Relaxed surfaces of Cu2PSe3 (Pnnm)

Miller indices refer to the conventional cell with roughly a = 7.0 Å, b = 6.3 Å, c = 11.3 Å. A slab's termination, or an adsorbate's site, needn't be the most stable one. Unless it was free, the lattice is the bulk crystal's, which may come from another functional.

A (101) slab (16 Cu, 8 P and 24 Se atoms), relaxed in r2SCAN+rVV10:
48
Lattice="6.439 0 0 0 13.1306 0 0 0 24.1778" pbc="T T F"
Se 4.472 1.54 7.084
Se 1.566 3.78 7.088
Se 5.187 8.105 7.084
Se 1.654 10.345 7.088
Cu 5.808 3.301 7.833
Cu 3.85 9.866 7.833
P 2.706 2.272 8.205
P 0.513 8.838 8.205
Se 1.56 0.57 9.098
Cu 5.609 0.895 9.082
Se 4.758 5.055 9.136
Se 1.659 7.135 9.098
Cu 4.049 7.46 9.082
Se 4.9 11.62 9.136
Cu 0.754 4.864 9.184
Cu 2.466 11.429 9.184
P 3.555 3.396 10.029
P 6.103 9.961 10.029
Cu 0.665 1.986 10.897
Cu 2.554 8.552 10.897
Se 4.71 1.848 11.16
Se 1.776 4.065 11.162
Se 4.948 8.413 11.16
Se 1.443 10.631 11.162
Se 1.491 0.969 13.018
Se 4.663 5.317 13.016
Se 1.729 7.534 13.018
Se 4.996 11.882 13.016
Cu 3.885 0.831 13.281
Cu 5.774 7.396 13.281
P 2.884 5.986 14.148
P 0.336 12.552 14.148
Se 1.681 4.327 15.042
Cu 5.685 4.518 14.994
Se 1.539 10.892 15.042
Cu 3.973 11.084 14.994
Cu 2.39 1.922 15.096
Se 4.78 2.247 15.079
Cu 0.83 8.487 15.096
Se 4.879 8.812 15.079
P 5.926 0.545 15.973
P 3.733 7.11 15.973
Cu 0.631 6.082 16.345
Cu 2.589 12.647 16.345
Se 1.252 1.277 17.093
Se 4.873 5.602 17.09
Se 1.968 7.843 17.093
Se 4.785 12.167 17.09

A (011) slab (16 Cu, 8 P and 24 Se atoms), relaxed in r2SCAN+rVV10:
48
Lattice="7.0154 0 0 0 12.8319 0 0 0 26.2147" pbc="T T F"
Se 4.455 10.223 6.814
Cu 5.904 11.613 7.866
Se 1.209 12.083 7.926
Cu 2.608 10.255 8.227
Cu 4.565 8.993 8.793
Se 5.816 7.042 9.05
Se 4.804 0.609 9.057
Cu 6.063 2.542 9.646
Se 1.361 2.39 9.703
P 2.377 6.541 9.82
P 1.144 0.192 9.981
Se 2.487 8.833 10.126
Se 4.529 3.996 10.62
P 4.477 6.261 10.575
Se 5.915 10.354 10.721
P 6.034 12.586 10.673
Cu 2.242 3.653 11.574
Se 1.221 5.797 11.615
Se 2.41 12.144 11.566
Cu 1.123 10.141 11.679
Se 5.818 0.879 12.594
Se 4.716 7.245 12.632
Cu 4.482 3.026 12.793
Cu 5.944 9.35 12.914
Cu 1.071 0.251 13.301
Cu 2.534 6.575 13.422
Se 2.3 2.355 13.583
Se 1.197 8.721 13.62
Cu 5.892 12.292 14.535
Se 5.794 3.804 14.599
Cu 4.773 5.948 14.64
Se 4.605 10.289 14.649
P 0.981 9.846 15.541
Se 1.101 12.079 15.493
P 2.538 3.34 15.64
Se 2.487 5.605 15.595
Se 4.529 0.768 16.089
P 5.871 9.408 16.233
P 4.639 3.06 16.395
Se 5.654 7.211 16.512
Cu 0.952 7.059 16.568
Se 1.2 2.559 17.165
Se 2.212 8.992 17.158
Cu 2.45 0.607 17.422
Cu 4.407 12.178 17.988
Se 5.806 10.349 18.289
Cu 1.112 10.82 18.348
Se 2.56 12.209 19.401

A (001) slab (8 Cu, 4 P and 12 Se atoms), relaxed in r2SCAN+rVV10:
24
Lattice="6.439 0 0 0 7.0154 0 0 0 23.4872" pbc="T T F"
Se 4.84 1.163 7.08
Se 1.599 5.852 7.08
Cu 2.559 0.984 7.788
Cu 3.88 6.031 7.788
P 5.993 1.063 8.958
Se 1.315 2.431 9.021
Se 5.124 4.584 9.021
P 0.446 5.952 8.958
Cu 2.467 1.087 10.616
Cu 3.972 5.929 10.616
Se 4.85 1.197 10.875
Se 1.589 5.819 10.875
Se 1.631 2.311 12.612
Se 4.808 4.705 12.612
Cu 5.686 2.421 12.871
Cu 0.753 4.594 12.871
Se 4.535 1.076 14.466
P 2.773 2.445 14.529
P 3.666 4.571 14.529
Se 1.904 5.939 14.466
Cu 5.778 2.524 15.699
Cu 0.661 4.492 15.699
Se 1.62 2.344 16.408
Se 4.819 4.671 16.408

A (010) slab (16 Cu, 8 P and 24 Se atoms), relaxed in r2SCAN+rVV10:
48
Lattice="7.0154 0 0 0 11.0994 0 0 0 26.201" pbc="T T F"
P 4.101 5.55 6.954
Se 1.91 5.55 7.633
Cu 6.165 1.946 7.988
Cu 6.165 9.153 7.988
Se 1.454 1.797 8.171
Se 4.721 3.732 8.222
Se 4.721 7.368 8.222
Se 1.454 9.302 8.171
Se 4.85 0 8.426
Cu 2.327 3.775 9.185
Cu 2.327 7.324 9.185
P 1.225 0 9.473
P 6.077 0 10.255
Cu 4.512 3.912 10.571
Cu 4.512 7.187 10.571
Se 2.447 0 11.328
Se 5.862 1.904 11.418
Se 5.862 9.195 11.418
Se 2.283 3.63 11.546
Se 2.283 7.469 11.546
Se 5.83 5.55 11.684
Cu 1.083 1.621 12.392
Cu 1.083 9.479 12.392
P 2.442 5.55 12.701
P 4.573 5.55 13.5
Cu 5.932 1.621 13.809
Cu 5.932 9.479 13.809
Se 1.186 5.55 14.517
Se 4.732 3.63 14.655
Se 4.732 7.469 14.655
Se 1.154 1.904 14.783
Se 1.154 9.195 14.783
Se 4.569 0 14.873
Cu 2.503 3.912 15.63
Cu 2.503 7.187 15.63
P 0.939 0 15.946
P 5.791 0 16.728
Cu 4.689 3.775 17.016
Cu 4.689 7.324 17.016
Se 2.165 0 17.775
Se 5.562 1.797 18.03
Se 2.294 3.732 17.979
Se 2.294 7.368 17.979
Se 5.562 9.302 18.03
Cu 0.85 1.946 18.213
Cu 0.85 9.153 18.213
Se 5.106 5.55 18.568
P 2.914 5.55 19.247

A (110) slab (24 Cu, 12 P and 36 Se atoms), relaxed in r2SCAN+rVV10 with the first 30 atoms held:
72
Lattice="9.5225 0 0 0 11.0994 0 0 0 28.0664" pbc="T T F"
Se 8.734 0 11.415
Cu 0.898 1.661 11.509
Cu 0.898 9.439 11.509
Cu 3.456 1.661 11.814
Cu 3.456 9.439 11.814
Se 5.143 0 11.908
Se 4.922 3.651 12.04
Se 4.922 7.448 12.04
Cu 7.2 3.889 12.923
Cu 7.2 7.21 12.923
P 4.248 5.55 13.008
Se 2.085 5.55 13.471
P 8.457 0 13.61
Se 1.972 1.899 13.703
Se 1.972 9.201 13.703
Se 7.55 1.899 14.364
Se 7.55 9.201 14.364
P 1.065 0 14.457
Se 7.437 5.55 14.595
Cu 2.323 3.889 15.144
P 5.274 5.55 15.059
Cu 2.323 7.21 15.144
Se 4.6 3.651 16.027
Se 4.6 7.448 16.027
Se 4.38 0 16.159
Cu 6.066 1.661 16.253
Cu 6.066 9.439 16.253
Cu 8.624 1.661 16.558
Cu 8.624 9.439 16.558
Se 0.789 0 16.651
Se 0.419 0 7.23
Se 9.077 3.623 7.228
Se 9.077 7.477 7.228
Cu 8.312 1.311 8.07
Cu 8.312 9.789 8.07
P 8.434 5.55 8.241
P 3.225 0 8.56
Cu 1.424 3.624 8.579
Cu 1.424 7.475 8.579
Se 6.191 1.878 8.816
Se 6.319 5.55 8.826
Se 6.191 9.221 8.816
P 5.248 0 9.639
Se 2.494 1.857 9.672
Se 2.494 9.242 9.672
Se 2.178 5.55 9.759
Cu 6.648 3.702 10.341
P 0.028 5.55 10.252
Cu 6.648 7.397 10.341
Se 8.916 3.644 11.271
Se 8.916 7.455 11.271
Se 0.607 3.644 16.796
Se 0.607 7.455 16.796
Cu 2.874 3.702 17.725
Cu 2.874 7.397 17.725
P 9.495 5.55 17.815
Se 7.344 5.55 18.307
P 4.275 0 18.427
Se 7.029 1.857 18.395
Se 7.029 9.242 18.395
Se 3.204 5.55 19.241
Se 3.332 1.878 19.25
Se 3.332 9.221 19.25
P 6.297 0 19.506
Cu 8.099 3.624 19.488
Cu 8.099 7.475 19.488
P 1.089 5.55 19.826
Cu 1.21 1.311 19.997
Cu 1.21 9.789 19.997
Se 9.104 0 20.837
Se 0.445 3.623 20.838
Se 0.445 7.477 20.838

A (132) slab (48 Cu, 24 P and 72 Se atoms), relaxed in r2SCAN+rVV10 with the first 56 atoms held:
144
Lattice="14.6244 0 0 1.6933 17.8099 0 0 0 25.7462" pbc="T T F"
Se 8.267 3.979 10.759
Cu 10.269 7.799 10.946
Se 7.911 8.018 10.92
P 4.365 12.873 10.876
Cu 14.473 16.127 10.95
P 5.752 11.053 11.021
Se 2.207 15.909 10.976
Se 14.781 2.137 11.137
Se 14.4 6.029 11.434
Se 7.784 11.919 11.367
Cu 4.464 0.059 11.523
Cu 1.439 4.227 11.525
Se 14.113 9.945 11.555
P 12.037 12.839 11.608
Cu 11.935 5.994 11.723
Se 7.46 15.805 11.78
Se 13.917 13.968 12.042
Cu 7.748 5.969 12.099
P 9.34 16.934 12.213
Se 5.57 2.018 12.267
Cu 3.62 7.736 12.296
Cu 15.219 11.904 12.298
Se 5.283 5.934 12.387
Se 11.899 0.044 12.454
Se 4.902 9.826 12.684
P 13.931 0.91 12.801
Se 4.545 13.864 12.845
Se 11.773 3.946 12.901
Cu 9.414 4.164 12.875
Cu 6.904 13.646 12.871
P 2.387 16.9 12.946
Se 11.416 7.984 13.062
Se 4.419 17.765 13.292
Cu 1.099 5.906 13.448
Cu 12.698 10.074 13.45
Se 11.034 11.876 13.359
P 6.978 0.876 13.533
Se 10.748 15.792 13.48
Cu 8.569 11.841 13.648
Se 2.401 3.842 13.705
Se 8.858 2.005 13.967
Cu 4.383 11.816 14.024
P 4.281 4.971 14.138
Se 2.204 7.865 14.192
Cu 14.879 13.583 14.221
Cu 11.854 17.751 14.223
Se 1.918 11.781 14.312
Se 8.534 5.891 14.379
Se 1.537 15.673 14.609
P 10.565 6.757 14.726
Cu 1.845 1.683 14.796
Se 14.111 1.901 14.77
Se 8.407 9.792 14.826
Cu 6.049 10.01 14.8
P 11.953 4.937 14.871
Se 8.05 13.831 14.987
Se 8.571 8.129 7.273
Se 8.53 12.541 7.271
P 15.173 16.424 7.428
Se 7.227 16.602 7.4
Se 14.485 0.589 7.645
P 4.268 0.739 7.601
Se 14.215 4.079 7.791
Cu 8.235 10.336 7.847
Se 2.036 14.865 7.875
Se 6.17 2.043 8.05
P 1.524 5.193 8.188
Cu 13.046 6.028 8.301
Se 14.147 8.094 8.341
Se 5.793 6.121 8.412
Cu 6.573 12.19 8.385
Se 13.589 12.038 8.474
Se 13.34 16.402 8.799
P 9.089 5.04 8.863
P 7.835 6.928 8.948
Cu 8.67 17.585 8.903
Se 11.113 2.494 8.967
Se 5.563 10.1 9.04
Cu 15.509 13.235 9.018
Cu 13.373 2.179 9.134
Se 5.19 13.985 9.121
Cu 9.667 11.98 9.221
Cu 12.906 14.174 9.228
Cu 6.106 4.019 9.349
Se 3.211 0.116 9.534
Se 11.041 6.059 9.496
Se 2.77 3.931 9.602
P 0.795 6.832 9.551
Cu 6.538 15.931 9.595
Cu 3.258 10.03 9.708
Se 10.899 9.963 9.696
Cu 0.835 0.264 9.804
Se 2.823 7.777 10.02
Cu 11.35 0.642 10.218
Cu 4.235 5.709 10.217
Cu 6.945 1.909 10.322
P 12.696 11.075 10.301
Se 10.68 13.924 10.266
Se 8.659 0.131 10.473
Se 2.294 11.983 10.51
Se 14.023 5.827 15.237
Se 7.659 17.679 15.273
P 3.622 6.735 15.445
Cu 9.372 15.901 15.425
Se 5.638 3.886 15.48
Cu 12.082 12.101 15.529
Cu 4.968 17.168 15.528
Se 13.495 10.033 15.727
Cu 15.483 17.546 15.942
Cu 13.059 7.779 16.039
Se 5.419 7.847 16.05
Se 13.548 13.879 16.145
Cu 9.779 1.879 16.152
P 15.523 10.978 16.195
Se 13.107 17.694 16.213
Se 5.277 11.751 16.25
Cu 10.212 13.791 16.397
Cu 3.412 3.636 16.518
Cu 6.651 5.83 16.526
Se 11.128 3.825 16.625
Cu 2.945 15.631 16.612
Cu 0.809 4.575 16.728
Se 10.755 7.71 16.706
Cu 7.648 0.224 16.843
P 8.482 10.882 16.799
Se 5.205 15.316 16.779
Se 2.978 1.408 16.947
P 7.229 12.77 16.884
Se 2.729 5.772 17.272
Se 10.525 11.689 17.334
Cu 9.745 5.62 17.361
Se 2.171 9.716 17.405
Cu 3.272 11.782 17.446
P 14.794 12.617 17.559
Se 10.148 15.767 17.696
Se 14.282 2.944 17.871
Cu 8.082 7.474 17.899
Se 2.103 13.731 17.956
P 12.05 17.071 18.145
Se 1.833 17.221 18.101
Se 9.09 1.208 18.347
P 1.145 1.386 18.318
Se 7.788 5.269 18.476
Se 7.747 9.681 18.473

A (032) slab (48 Cu, 24 P and 72 Se atoms), relaxed in r2SCAN+rVV10:
144
Lattice="7.0154 0 0 0 35.7016 0 0 0 25.9453" pbc="T T F"
Se 5.701 28.168 6.851
Se 2.145 11.159 7.219
Se 4.675 2.827 7.428
P 4.883 14.784 7.598
Se 0.138 20.676 7.649
Se 1.237 4.528 7.753
Se 5.893 12.793 7.776
Cu 0.424 29.3 7.788
Se 2.388 30.488 7.772
Cu 5.937 4.782 7.915
Cu 4.792 29.997 7.862
Se 2.568 14.849 7.962
Se 5.025 21.811 8.02
P 4.689 8.696 8.075
P 1.114 2.287 8.21
P 2.594 9.421 8.336
Se 4.389 6.469 8.416
Cu 1.192 12.979 8.586
Se 5.735 32.07 8.675
Cu 6.352 27.398 8.936
Cu 4.396 34.043 8.862
P 6.018 2.204 8.993
Cu 5.868 23.714 9.006
Se 1.277 24.017 8.985
Se 2.095 33.871 8.983
Se 6.054 16.155 9.06
Se 1.047 8.087 9.196
Cu 0.68 19.173 9.269
Cu 2.15 6.009 9.363
Cu 1.289 21.666 9.428
Se 5.943 35.663 9.486
P 2.356 31.754 9.614
Cu 4.702 17.878 9.796
Se 4.857 25.735 9.792
Cu 1.356 15.353 9.898
Cu 6.003 12.061 10.021
Se 1.449 27.432 10.039
Se 2.262 1.85 10.11
Se 4.871 9.887 10.093
Se 2.349 17.752 10.089
Cu 4.661 21.586 10.319
P 4.492 31.482 10.396
Cu 1.163 35.49 10.533
Cu 2.46 9.486 10.621
Cu 4.518 5.65 10.673
Se 1.288 11.706 10.72
P 1.205 25.352 10.766
Se 4.716 29.299 10.775
Se 5.761 3.52 10.85
Se 5.879 19.579 10.958
Cu 6.048 15.23 11.251
Se 1.122 31.054 11.31
Se 2.474 21.363 11.401
Se 2.277 5.048 11.536
P 6.084 25.192 11.537
Se 4.706 13.288 11.614
Cu 2.41 29.061 11.608
Cu 0.938 3 11.676
Cu 5.875 35.109 11.812
P 2.531 19.131 11.907
Se 5.879 22.999 11.985
Se 4.656 32.923 12.108
Cu 4.49 8.802 12.156
Se 1.254 15.018 12.272
Se 5.776 6.813 12.35
Se 2.446 24.782 12.517
P 1.089 12.816 12.655
P 4.649 18.862 12.693
Se 1.075 34.443 12.683
Cu 2.413 32.331 12.85
Cu 1.177 22.811 12.903
Cu 5.838 2.539 13.042
Se 2.195 8.722 12.96
Se 4.82 16.627 12.985
Cu 4.603 28.72 13.096
P 2.367 6.487 13.253
P 5.927 12.533 13.29
Se 5.94 26.609 13.262
Se 4.57 0.568 13.428
Se 1.239 18.536 13.595
Se 5.761 10.332 13.673
Cu 2.526 16.548 13.79
Se 2.359 28.128 13.837
Se 1.136 2.351 13.96
P 4.484 6.218 14.038
Cu 1.14 25.942 14.133
Se 2.31 12.062 14.331
Cu 6.078 22.349 14.269
Cu 4.605 31.99 14.337
P 0.932 0.158 14.408
Se 4.738 20.301 14.41
Se 4.542 3.987 14.544
Se 5.893 29.997 14.635
Cu 0.968 10.119 14.694
Se 1.137 5.771 14.988
Se 1.255 21.829 15.095
P 5.811 -0.003 15.179
Se 5.727 13.644 15.226
Se 2.3 31.752 15.171
Cu 4.555 15.863 15.325
Cu 2.498 19.699 15.272
Cu 5.852 25.561 15.412
P 2.523 29.569 15.55
Cu 2.354 3.763 15.626
Se 4.753 23.5 15.836
Se 4.666 7.598 15.856
Cu 1.012 13.288 15.924
Se 2.144 15.463 15.852
Se 5.566 33.619 15.906
Cu 5.659 9.997 16.048
Cu 2.313 7.471 16.149
Se 2.159 35.316 16.153
P 4.66 29.297 16.332
Cu 5.727 3.683 16.517
Se 1.072 25.388 16.46
Cu 4.865 19.341 16.583
Cu 6.335 6.176 16.676
Se 5.969 17.263 16.75
Cu 1.147 1.636 16.94
Se 0.962 9.194 16.885
Se 5.738 1.332 16.96
P 0.998 23.145 16.952
Se 4.921 27.18 16.962
Cu 0.664 33.653 17.009
Cu 2.62 27.008 17.084
Se 1.281 28.981 17.27
Cu 5.823 12.37 17.359
Se 2.626 18.88 17.53
P 4.421 15.929 17.61
P 5.901 23.062 17.736
Se 1.99 3.538 17.926
P 2.327 16.654 17.871
Se 4.448 10.501 17.984
Cu 1.078 20.568 18.03
Cu 2.224 31.054 18.084
Se 1.122 12.557 18.17
Se 5.779 20.822 18.192
Se 4.627 30.563 18.174
Cu 6.592 31.751 18.158
Se 6.877 4.674 18.297
P 2.133 10.565 18.347
Se 2.34 22.523 18.517
Se 4.871 14.19 18.726
Se 1.315 32.883 19.094

A (201) slab (32 Cu, 16 P and 48 Se atoms), relaxed in r2SCAN+rVV10 with the first 56 atoms held:
96
Lattice="6.439 0 0 0 23.2809 0 0 0 30.3304" pbc="T T F"
Cu 2.467 12.482 11.481
Se 1.824 4.943 11.554
Se 4.862 12.764 11.585
P 2.811 16.609 11.635
P 6.031 10.906 12.006
Se 1.642 14.751 12.057
Se 5.043 22.572 12.087
Cu 5.686 15.034 12.16
Cu 2.467 9.315 12.482
Se 1.577 1.44 12.584
Se 4.862 9.143 12.729
Cu 3.972 1.268 12.832
Se 1.396 11.292 13.226
Cu 0.753 18.831 13.153
Se 4.797 19.113 13.257
P 0.409 22.958 13.308
P 3.628 17.255 13.678
Se 1.577 21.1 13.729
Se 4.615 5.64 13.759
Cu 3.972 21.382 13.833
Cu 0.753 15.664 14.154
Se 1.642 7.789 14.257
Se 4.797 15.492 14.401
Cu 5.686 7.617 14.504
Cu 2.467 1.898 14.825
Se 4.862 2.181 14.929
Se 1.824 17.641 14.899
P 2.811 6.026 14.98
P 6.031 0.323 15.351
Se 1.642 4.168 15.401
Se 5.043 11.989 15.432
Cu 5.686 4.45 15.505
Cu 2.467 22.012 15.826
Se 1.577 14.137 15.929
Se 4.862 21.841 16.074
Cu 3.972 13.966 16.177
Cu 0.753 8.247 16.498
Se 1.396 0.709 16.571
Se 4.797 8.53 16.602
P 0.409 12.375 16.652
P 3.628 6.672 17.023
Se 1.577 10.516 17.073
Se 4.615 18.338 17.104
Cu 3.972 10.799 17.177
Cu 0.753 5.08 17.499
Se 1.642 20.486 17.601
Se 4.797 4.909 17.746
Cu 5.686 20.315 17.849
Se 1.824 7.057 18.243
Cu 2.467 14.596 18.17
Se 4.862 14.878 18.274
P 2.811 18.723 18.325
P 6.031 13.02 18.695
Se 1.642 16.865 18.746
Se 5.043 1.405 18.776
Cu 5.686 17.148 18.85
Se 4.509 3.522 7.011
Se 1.611 5.698 7.555
Cu 5.787 5.192 8.052
P 2.702 3.913 8.257
Se 1.611 2.046 8.702
Se 5.156 9.845 8.668
Cu 5.783 2.739 8.816
Se 1.615 12.012 9.227
Cu 0.763 6.185 9.838
Cu 3.84 11.376 9.804
Se 4.767 6.406 9.879
P 0.467 10.281 9.953
P 3.58 4.55 10.291
Se 1.622 8.412 10.378
Se 4.557 16.168 10.357
Cu 4.013 8.729 10.453
Cu 0.756 2.956 10.843
Se 1.647 18.338 10.909
Se 4.761 2.788 11.012
Cu 5.853 17.714 11.487
Cu 2.634 11.916 18.844
Se 1.542 3.56 19.318
Se 4.866 11.292 19.422
Cu 3.976 3.392 19.488
Cu 0.794 20.901 19.878
P 0.36 1.798 20.039
Se 1.337 13.461 19.973
Se 4.841 21.218 19.953
P 3.687 19.348 20.378
Cu 3.983 0.164 20.493
Cu 0.621 18.253 20.526
Se 1.548 23.223 20.452
Se 4.835 17.618 21.104
Cu 2.563 3.609 21.515
Se 4.831 4.303 21.629
Se 1.936 19.785 21.662
P 5.921 2.436 22.074
Cu 2.567 1.157 22.279
Se 4.831 0.65 22.775
Se 1.29 2.826 23.32

A (201) slab (48 Cu, 24 P and 72 Se atoms), relaxed in r2SCAN+rVV10 with the first 56 atoms held:
144
Lattice="6.439 0 0 0 23.2809 0 0 0 37.0198" pbc="T T F"
Cu 2.467 1.898 14.825
Se 4.862 2.181 14.929
Se 1.824 17.641 14.899
P 2.811 6.026 14.98
P 6.031 0.323 15.351
Se 1.642 4.168 15.401
Se 5.043 11.989 15.432
Cu 5.686 4.45 15.505
Cu 2.467 22.012 15.826
Se 1.577 14.137 15.929
Se 4.862 21.841 16.074
Cu 3.972 13.966 16.177
Cu 0.753 8.247 16.498
Se 1.396 0.709 16.571
Se 4.797 8.53 16.602
P 0.409 12.375 16.652
P 3.628 6.672 17.023
Se 1.577 10.516 17.073
Se 4.615 18.338 17.104
Cu 3.972 10.799 17.177
Cu 0.753 5.08 17.499
Se 1.642 20.486 17.601
Se 4.797 4.909 17.746
Cu 5.686 20.315 17.849
Se 1.824 7.057 18.243
Cu 2.467 14.596 18.17
Se 4.862 14.878 18.274
P 2.811 18.723 18.325
P 6.031 13.02 18.695
Se 1.642 16.865 18.746
Se 5.043 1.405 18.776
Cu 5.686 17.148 18.85
Cu 2.467 11.429 19.171
Se 1.577 3.554 19.274
Se 4.862 11.257 19.418
Cu 3.972 3.382 19.521
Cu 0.753 20.945 19.842
Se 1.396 13.406 19.916
Se 4.797 21.227 19.946
P 0.409 1.791 19.997
Se 4.615 7.754 20.449
P 3.628 19.369 20.368
Se 1.577 23.214 20.418
Cu 3.972 0.216 20.522
Cu 0.753 17.778 20.843
Se 1.642 9.903 20.946
Se 4.797 17.606 21.091
Cu 5.686 9.731 21.193
Cu 2.467 4.012 21.515
Se 4.862 4.295 21.619
Se 1.824 19.755 21.588
P 2.811 8.14 21.669
P 6.031 2.437 22.04
Se 1.642 6.282 22.09
Se 5.043 14.103 22.121
Cu 5.686 6.564 22.194
Se 4.458 3.544 7.076
Se 1.561 5.721 7.607
Cu 5.738 5.216 8.109
P 2.65 3.94 8.32
Se 5.161 9.895 8.683
Se 1.559 2.074 8.764
Cu 5.733 2.768 8.884
Se 1.627 12.057 9.265
Cu 0.723 6.22 9.889
Se 4.725 6.427 9.927
Cu 3.828 11.403 9.858
P 0.485 10.314 9.957
Se 4.494 16.208 10.328
P 3.511 4.588 10.364
Se 1.632 8.442 10.375
Cu 4.02 8.756 10.446
Cu 0.716 2.988 10.911
Se 1.591 18.378 10.899
Se 4.718 2.83 11.071
Cu 5.827 17.728 11.488
Se 1.75 4.99 11.632
Cu 2.443 12.551 11.564
Se 4.876 12.754 11.585
P 2.733 16.637 11.601
P 6.077 10.923 12.013
Se 5.102 22.564 12.041
Se 1.576 14.773 12.05
Cu 5.631 15.087 12.105
Cu 2.515 9.331 12.483
Se 1.606 1.429 12.58
Se 4.909 9.143 12.706
Cu 4.001 1.236 12.843
Cu 0.768 18.885 13.192
Se 4.778 19.102 13.208
Se 1.42 11.278 13.274
P 0.428 22.961 13.304
P 3.599 17.26 13.645
Se 1.616 21.113 13.713
Se 4.619 5.646 13.763
Cu 4.012 21.42 13.82
Cu 0.712 15.679 14.16
Se 1.656 7.797 14.259
Se 4.757 15.484 14.366
Cu 5.697 7.624 14.501
Cu 2.477 0.838 22.519
Se 1.538 16.259 22.654
Se 4.875 0.666 22.76
Cu 3.931 16.064 22.86
Cu 0.793 10.324 23.2
Se 1.4 2.817 23.256
Se 4.835 10.631 23.306
P 0.379 14.483 23.375
P 3.647 8.783 23.716
Se 4.64 20.466 23.746
Se 1.558 12.642 23.812
Cu 3.987 12.859 23.828
Cu 0.782 7.227 24.177
Se 1.689 22.6 24.314
Se 4.826 7.034 24.44
Cu 5.734 22.412 24.537
Cu 2.411 16.657 24.914
Se 1.883 9.179 24.979
Se 4.796 16.97 24.97
P 2.858 20.821 25.007
Se 4.969 3.473 25.387
P 5.952 15.107 25.419
Se 1.656 18.989 25.434
Cu 2.608 14.016 25.531
Cu 5.663 19.193 25.455
Se 1.499 5.633 25.949
Cu 3.935 5.474 26.108
Se 4.811 13.365 26.121
Se 4.851 0.021 26.645
Cu 0.8 22.988 26.574
P 0.291 3.875 26.656
Se 1.275 15.535 26.692
Se 1.506 2.035 27.093
Cu 3.942 2.242 27.13
P 3.704 21.43 27.063
Cu 0.608 20.34 27.162
Se 4.847 19.686 27.755
Cu 2.513 5.694 28.136
Se 4.779 6.389 28.256
Se 1.941 21.849 28.337
P 5.87 4.523 28.7
Cu 2.519 3.247 28.911
Se 4.781 2.742 29.413
Se 1.238 4.919 29.944

A (122) slab (40 Cu, 20 P and 60 Se atoms), relaxed in r2SCAN+rVV10 with the first 44 atoms held:
120
Lattice="12.8319 0 0 -3.2311 15.0959 0 0 0 26.9481" pbc="T T F"
Se 2.485 14.467 11.14
Cu 6.926 14.604 11.186
Se 0.851 1.998 11.292
Cu 9.402 1.932 11.625
P 2.98 10.97 11.609
Se 8.9 13.356 11.581
Se 0.751 10.845 11.722
Cu 0.51 13.287 11.709
P 9.396 9.701 12.113
Se 7.167 9.87 12.109
P 9.806 7.449 12.247
Se -0.797 7.281 12.251
Se 5.619 6.306 12.638
Cu 0.199 0.123 12.735
Cu 5.859 3.864 12.651
Se 10.301 3.795 12.779
P 3.39 6.18 12.75
Se 8.75 0.057 13.068
Cu 12.275 2.547 13.174
Se 3.885 2.684 13.22
Cu 3.383 13.902 13.258
Se 4.036 11.548 13.493
Se -0.897 14.178 13.455
Se 2.485 7.946 13.729
Cu -0.245 11.824 13.69
Cu 6.926 8.084 13.774
Se 10.452 10.573 13.88
P 2.98 4.45 14.198
Se 8.9 6.835 14.169
Cu 6.171 10.507 14.213
Se 0.751 4.324 14.31
Cu 0.51 6.767 14.297
P 9.396 3.181 14.701
Se 7.167 3.35 14.697
Se 12.035 0.76 14.839
P 9.806 0.929 14.835
Cu 2.628 12.439 15.239
Se 2.388 14.882 15.226
Cu 9.799 8.699 15.323
P 0.159 14.756 15.339
Se 7.07 12.37 15.367
Se 5.519 8.633 15.657
Cu 9.044 11.122 15.762
Se 0.654 11.26 15.808
Se 8.835 4.385 7.084
Se 2.559 6.121 7.249
P 6.567 4.175 7.3
Se 0.694 1.753 7.602
Se 8.824 13.146 7.829
Se 6.793 9.276 7.882
Se 7.167 0.741 7.964
Cu 8.991 2.244 7.967
P 0.728 6.627 8.169
Se 0.188 8.794 8.164
Se 2.417 12.166 8.246
Se 5.899 5.967 8.492
Cu 7.992 11.12 8.501
Cu 2.584 0.794 8.618
Se -0.784 5.053 8.612
P 6.359 2.537 8.831
Cu 9.807 5.57 8.833
Se 4.055 2.562 8.921
Cu 3.812 4.951 8.923
Cu 2.11 9.887 8.921
Cu 8.502 8.826 9.331
P -0.151 1.117 9.464
Se 10.424 1.239 9.536
Cu 0.489 11.814 9.546
Cu 5.765 10.417 9.631
Se -0.813 13.8 9.612
P 9.746 13.942 9.619
Se 5.601 12.811 9.904
Se 10.274 10.229 10.162
P 3.434 12.714 10.162
Cu 0.228 6.363 10.364
Se 8.61 6.705 10.422
Cu -0.528 8.882 10.442
Se 3.818 9.249 10.502
Cu 6.602 5.348 10.665
Se 2.428 5.545 10.846
Se 7.278 3.041 10.854
Cu 3.052 3.098 11.019
Cu 3.318 7.532 15.929
Se 3.942 5.085 16.102
Se -0.909 7.589 16.094
Cu -0.232 5.282 16.283
Se 2.551 1.381 16.446
Cu 6.897 1.748 16.506
Se 10.592 3.925 16.526
Cu 6.142 4.267 16.584
Se 8.927 0.402 16.786
P -0.295 13.012 16.786
Se -2.462 12.915 17.044
Cu 0.605 0.214 17.317
P 6.224 11.785 17.33
Se 3.951 11.926 17.336
Se 8.778 9.392 17.412
Cu 2.649 13.913 17.402
P 6.52 9.513 17.484
Cu 10.7 1.804 17.617
Cu 4.26 0.743 18.027
Cu 2.557 5.68 18.025
Se 2.315 8.068 18.027
Cu 9.395 5.061 18.115
P 0.011 8.093 18.117
Se 7.154 5.577 18.336
Cu 3.786 9.836 18.33
Cu 7.978 14.606 18.447
Se 0.47 4.663 18.456
Se 0.722 13.56 18.702
Se 6.182 1.837 18.784
P 5.641 4.004 18.779
Cu 10.21 8.386 18.982
Se -0.797 9.89 18.984
Se 12.408 1.355 19.066
Se 7.146 12.58 19.119
Se 5.675 8.877 19.346
P -0.197 6.455 19.648
Se 3.811 4.51 19.699
Se 10.366 6.246 19.864
